Relaxed structures from a DFT study of the reaction H2O(g) → OH* + H* (dissociative adsorption; OH goes to the Si atom and H to the Ge atom) at the two atoms of one dimer (bare Si and bare Ge) on clean Si(001)-2×1

They can include metastable forms and reference structures, such as a clean host or a free molecule. Learned potentials proposed many of the starting structures, and made any amorphous part.

A slab (GeH34OSi111), relaxed in r2SCAN+rVV10 with the first 64 atoms held:
147
Lattice="15.3748 0 0 0 15.3748 0 0 0 25" pbc="T T F"
H 1.922 0.789 6
H 5.766 0.789 6
H 9.609 0.789 6
H 13.453 0.789 6
H 1.922 3.055 6
H 5.766 3.055 6
H 9.609 3.055 6
H 13.453 3.055 6
H 1.922 4.633 6
H 5.766 4.633 6
H 9.609 4.633 6
H 13.453 4.633 6
H 1.922 6.899 6
H 5.766 6.899 6
H 9.609 6.899 6
H 13.453 6.899 6
H 1.922 8.476 6
H 5.766 8.476 6
H 9.609 8.476 6
H 13.453 8.476 6
H 1.922 10.742 6
H 5.766 10.742 6
H 9.609 10.742 6
H 13.453 10.742 6
H 1.922 12.32 6
H 5.766 12.32 6
H 9.609 12.32 6
H 13.453 12.32 6
H 1.922 14.586 6
H 5.766 14.586 6
H 9.609 14.586 6
H 13.453 14.586 6
Si 1.922 1.922 6.968
Si 5.766 1.922 6.968
Si 9.609 1.922 6.968
Si 13.453 1.922 6.968
Si 1.922 5.766 6.968
Si 5.766 5.766 6.968
Si 9.609 5.766 6.968
Si 13.453 5.766 6.968
Si 1.922 9.609 6.968
Si 5.766 9.609 6.968
Si 9.609 9.609 6.968
Si 13.453 9.609 6.968
Si 1.922 13.453 6.968
Si 5.766 13.453 6.968
Si 9.609 13.453 6.968
Si 13.453 13.453 6.968
Si 0 1.922 8.327
Si 3.844 1.922 8.327
Si 7.687 1.922 8.327
Si 11.531 1.922 8.327
Si 0 5.766 8.327
Si 3.844 5.766 8.327
Si 7.687 5.766 8.327
Si 11.531 5.766 8.327
Si 0 9.609 8.327
Si 3.844 9.609 8.327
Si 7.687 9.609 8.327
Si 11.531 9.609 8.327
Si 0 13.453 8.327
Si 3.844 13.453 8.327
Si 7.687 13.453 8.327
Si 11.531 13.453 8.327
Si 3.909 -0.001 9.682
Si 15.355 0 9.687
Si 3.859 3.844 9.686
Si 7.631 3.845 9.685
Si 11.543 3.845 9.692
Si 15.306 3.844 9.684
Si 3.907 7.686 9.676
Si 7.673 7.686 9.681
Si 11.598 7.684 9.679
Si 15.353 7.687 9.685
Si 3.859 11.533 9.681
Si 7.632 11.532 9.681
Si 11.556 11.535 9.682
Si 15.31 11.532 9.682
Si 7.674 15.373 9.686
Si 11.59 15.373 9.686
Si 1.953 0.001 10.938
Si 1.887 3.843 10.941
Si 1.951 7.687 10.931
Si 9.644 7.677 10.932
Si 1.89 11.532 10.94
Si 9.592 11.533 10.937
Si 9.578 3.857 10.962
Si 9.637 15.37 10.953
Si 13.478 0.001 11.146
Si 5.739 3.84 11.136
Si 13.422 3.849 11.15
Si 5.792 7.682 11.129
Si 13.479 7.687 11.146
Si 5.738 11.537 11.128
Si 13.428 11.531 11.145
Si 5.797 15.373 11.142
Si 9.635 9.605 12.233
Si 1.921 1.921 12.269
Si 9.605 1.922 12.274
Si 1.917 5.77 12.261
Si 9.599 5.78 12.293
Si 1.925 9.605 12.261
Si 9.602 13.444 12.284
Si 1.921 13.454 12.266
Si 5.768 1.92 12.547
Si 5.77 5.761 12.54
Si 5.769 9.613 12.517
Si 5.768 13.45 12.549
Si 13.444 1.923 12.556
Si 13.436 5.771 12.565
Si 13.448 9.609 12.553
Si 13.446 13.453 12.557
Si 7.825 9.685 13.702
Si 3.741 1.814 13.8
Si 11.415 1.821 13.812
Si 0.103 2.025 13.804
Si 7.789 2.022 13.808
Si 0.107 5.668 13.806
Si 7.79 5.68 13.804
Si 3.742 5.869 13.782
Si 11.41 5.889 13.833
Si 3.751 9.506 13.781
Si 11.418 9.501 13.802
Si 0.113 9.707 13.803
Si 0.106 13.348 13.803
Si 7.782 13.323 13.825
Si 3.74 13.563 13.799
Si 11.42 13.563 13.823
Si 0.997 0 14.538
Si 2.859 3.843 14.531
Si 10.524 3.856 14.524
Si 2.862 11.531 14.527
Si 10.537 11.524 14.517
Si 8.664 15.362 14.55
Si 1.009 7.687 14.56
Si 8.5 7.703 14.76
Si 0.638 3.845 15.25
Si 0.641 11.528 15.25
Si 8.305 11.466 15.231
Si 3.222 0 15.262
Si 10.887 0.006 15.265
Si 8.306 3.848 15.253
Si 3.261 7.688 15.252
Ge 10.898 7.709 15.424
H 6.596 7.688 16.392
O 7.539 7.915 16.465
H 7.583 8.855 16.725

A slab (GeH34OSi111), relaxed in r2SCAN+rVV10 with the first 64 atoms held:
147
Lattice="15.3748 0 0 0 15.3748 0 0 0 25" pbc="T T F"
H 1.922 0.789 6
H 5.766 0.789 6
H 9.609 0.789 6
H 13.453 0.789 6
H 1.922 3.055 6
H 5.766 3.055 6
H 9.609 3.055 6
H 13.453 3.055 6
H 1.922 4.633 6
H 5.766 4.633 6
H 9.609 4.633 6
H 13.453 4.633 6
H 1.922 6.899 6
H 5.766 6.899 6
H 9.609 6.899 6
H 13.453 6.899 6
H 1.922 8.476 6
H 5.766 8.476 6
H 9.609 8.476 6
H 13.453 8.476 6
H 1.922 10.742 6
H 5.766 10.742 6
H 9.609 10.742 6
H 13.453 10.742 6
H 1.922 12.32 6
H 5.766 12.32 6
H 9.609 12.32 6
H 13.453 12.32 6
H 1.922 14.586 6
H 5.766 14.586 6
H 9.609 14.586 6
H 13.453 14.586 6
Si 1.922 1.922 6.968
Si 5.766 1.922 6.968
Si 9.609 1.922 6.968
Si 13.453 1.922 6.968
Si 1.922 5.766 6.968
Si 5.766 5.766 6.968
Si 9.609 5.766 6.968
Si 13.453 5.766 6.968
Si 1.922 9.609 6.968
Si 5.766 9.609 6.968
Si 9.609 9.609 6.968
Si 13.453 9.609 6.968
Si 1.922 13.453 6.968
Si 5.766 13.453 6.968
Si 9.609 13.453 6.968
Si 13.453 13.453 6.968
Si 0 1.922 8.327
Si 3.844 1.922 8.327
Si 7.687 1.922 8.327
Si 11.531 1.922 8.327
Si 0 5.766 8.327
Si 3.844 5.766 8.327
Si 7.687 5.766 8.327
Si 11.531 5.766 8.327
Si 0 9.609 8.327
Si 3.844 9.609 8.327
Si 7.687 9.609 8.327
Si 11.531 9.609 8.327
Si 0 13.453 8.327
Si 3.844 13.453 8.327
Si 7.687 13.453 8.327
Si 11.531 13.453 8.327
Si 3.909 -0.001 9.683
Si 15.355 0 9.686
Si 3.86 3.844 9.687
Si 7.627 3.845 9.687
Si 11.539 3.845 9.692
Si 15.308 3.843 9.682
Si 3.907 7.685 9.679
Si 7.671 7.686 9.683
Si 11.598 7.684 9.679
Si 15.357 7.687 9.685
Si 3.859 11.533 9.681
Si 7.629 11.531 9.681
Si 11.556 11.536 9.678
Si 15.313 11.533 9.68
Si 7.673 15.373 9.688
Si 11.588 15.372 9.688
Si 1.953 0.001 10.938
Si 1.888 3.844 10.94
Si 1.954 7.687 10.937
Si 9.643 7.676 10.932
Si 1.892 11.531 10.939
Si 9.592 11.536 10.931
Si 9.574 3.859 10.963
Si 9.635 15.37 10.958
Si 5.796 0 11.144
Si 13.477 0 11.145
Si 5.738 3.846 11.144
Si 13.422 3.843 11.142
Si 5.791 7.68 11.134
Si 13.482 7.686 11.141
Si 5.736 11.534 11.131
Si 13.429 11.534 11.138
Si 9.636 9.609 12.224
Si 1.92 1.921 12.266
Si 9.602 1.925 12.277
Si 1.918 5.767 12.266
Si 9.591 5.781 12.298
Si 1.925 9.608 12.265
Si 9.598 13.44 12.287
Si 1.92 13.454 12.264
Si 5.761 9.61 12.523
Si 13.454 9.614 12.541
Si 5.765 1.923 12.551
Si 13.447 1.921 12.554
Si 5.768 5.766 12.557
Si 13.443 5.762 12.55
Si 5.763 13.448 12.55
Si 13.449 13.452 12.555
Si 7.826 9.689 13.692
Si 3.737 1.815 13.8
Si 11.417 1.817 13.811
Si 0.104 2.024 13.803
Si 7.787 2.028 13.814
Si 0.1 5.659 13.8
Si 7.79 5.692 13.826
Si 3.735 5.875 13.799
Si 11.422 5.872 13.811
Si 3.744 9.501 13.797
Si 11.428 9.504 13.786
Si 0.107 9.716 13.797
Si 0.107 13.346 13.803
Si 7.776 13.323 13.827
Si 3.735 13.562 13.798
Si 11.422 13.557 13.821
Si 0.999 -0.001 14.535
Si 2.855 3.845 14.535
Si 10.529 3.85 14.523
Si 0.99 7.686 14.534
Si 2.856 11.53 14.53
Si 10.541 11.519 14.517
Si 8.657 15.364 14.553
Si 8.535 7.721 14.751
Si 8.306 11.462 15.229
Si 3.223 0.001 15.263
Si 10.88 0.001 15.258
Si 0.632 3.843 15.253
Si 8.314 3.852 15.261
Si 3.217 7.689 15.26
Si 0.634 11.528 15.258
Ge 10.927 7.698 15.376
O 7.751 8.096 16.506
H 7.685 9.075 16.577
H 8.335 7.799 17.222

A slab (GeH34OSi111), relaxed in r2SCAN+rVV10 with the first 64 atoms held:
147
Lattice="15.3748 0 0 0 15.3748 0 0 0 25" pbc="T T F"
H 1.922 0.789 6
H 5.766 0.789 6
H 9.609 0.789 6
H 13.453 0.789 6
H 1.922 3.055 6
H 5.766 3.055 6
H 9.609 3.055 6
H 13.453 3.055 6
H 1.922 4.633 6
H 5.766 4.633 6
H 9.609 4.633 6
H 13.453 4.633 6
H 1.922 6.899 6
H 5.766 6.899 6
H 9.609 6.899 6
H 13.453 6.899 6
H 1.922 8.476 6
H 5.766 8.476 6
H 9.609 8.476 6
H 13.453 8.476 6
H 1.922 10.742 6
H 5.766 10.742 6
H 9.609 10.742 6
H 13.453 10.742 6
H 1.922 12.32 6
H 5.766 12.32 6
H 9.609 12.32 6
H 13.453 12.32 6
H 1.922 14.586 6
H 5.766 14.586 6
H 9.609 14.586 6
H 13.453 14.586 6
Si 1.922 1.922 6.968
Si 5.766 1.922 6.968
Si 9.609 1.922 6.968
Si 13.453 1.922 6.968
Si 1.922 5.766 6.968
Si 5.766 5.766 6.968
Si 9.609 5.766 6.968
Si 13.453 5.766 6.968
Si 1.922 9.609 6.968
Si 5.766 9.609 6.968
Si 9.609 9.609 6.968
Si 13.453 9.609 6.968
Si 1.922 13.453 6.968
Si 5.766 13.453 6.968
Si 9.609 13.453 6.968
Si 13.453 13.453 6.968
Si 0 1.922 8.327
Si 3.844 1.922 8.327
Si 7.687 1.922 8.327
Si 11.531 1.922 8.327
Si 0 5.766 8.327
Si 3.844 5.766 8.327
Si 7.687 5.766 8.327
Si 11.531 5.766 8.327
Si 0 9.609 8.327
Si 3.844 9.609 8.327
Si 7.687 9.609 8.327
Si 11.531 9.609 8.327
Si 0 13.453 8.327
Si 3.844 13.453 8.327
Si 7.687 13.453 8.327
Si 11.531 13.453 8.327
Si 3.911 0 9.682
Si 7.677 -0.001 9.688
Si 11.594 -0.001 9.685
Si 15.358 -0.001 9.687
Si 3.863 3.843 9.685
Si 7.632 3.846 9.689
Si 11.547 3.846 9.688
Si 15.311 3.843 9.682
Si 3.906 7.687 9.68
Si 7.663 7.683 9.678
Si 11.592 7.687 9.68
Si 15.358 7.686 9.682
Si 3.859 11.532 9.684
Si 7.623 11.532 9.682
Si 11.544 11.53 9.687
Si 15.311 11.533 9.678
Si 1.956 0 10.94
Si 1.892 3.842 10.939
Si 1.952 7.688 10.938
Si 9.628 7.68 10.926
Si 1.889 11.532 10.938
Si 9.574 11.53 10.946
Si 9.585 3.851 10.962
Si 9.643 15.365 10.952
Si 5.797 0 11.142
Si 5.741 3.843 11.142
Si 13.425 3.842 11.142
Si 5.79 7.688 11.137
Si 13.483 7.685 11.135
Si 5.735 11.534 11.138
Si 13.428 11.538 11.135
Si 13.48 15.372 11.145
Si 9.594 9.59 12.243
Si 1.926 1.922 12.267
Si 9.618 1.918 12.275
Si 1.925 5.765 12.264
Si 9.625 5.783 12.287
Si 1.919 9.61 12.264
Si 9.625 13.446 12.285
Si 1.924 13.452 12.267
Si 5.766 5.767 12.547
Si 13.457 5.766 12.548
Si 5.762 9.611 12.539
Si 13.455 9.612 12.528
Si 5.771 1.922 12.552
Si 13.454 1.92 12.552
Si 5.773 13.454 12.551
Si 13.447 13.452 12.559
Si 11.404 9.527 13.721
Si 3.742 1.816 13.804
Si 11.431 1.812 13.814
Si 0.109 2.028 13.802
Si 7.801 2.027 13.805
Si 0.111 5.657 13.798
Si 7.792 5.678 13.807
Si 3.739 5.874 13.801
Si 11.446 5.882 13.825
Si 3.736 9.505 13.797
Si 0.1 9.718 13.796
Si 7.783 9.724 13.794
Si 0.107 13.345 13.8
Si 7.799 13.342 13.806
Si 11.418 13.533 13.819
Si 3.742 13.561 13.802
Si 2.855 3.844 14.537
Si 10.556 3.849 14.538
Si 0.99 7.689 14.528
Si 8.655 7.709 14.548
Si 2.855 11.533 14.538
Si 0.994 15.373 14.535
Si 8.685 15.369 14.535
Si 10.655 11.504 14.729
Si 8.332 3.852 15.245
Si 3.218 0 15.26
Si 0.63 3.844 15.26
Si 3.213 7.691 15.256
Si 0.627 11.53 15.259
Si 8.323 11.528 15.261
Si 10.903 15.366 15.259
Ge 10.952 7.737 15.365
O 11.366 11.208 16.533
H 11.528 10.247 16.625
H 10.667 11.435 17.171
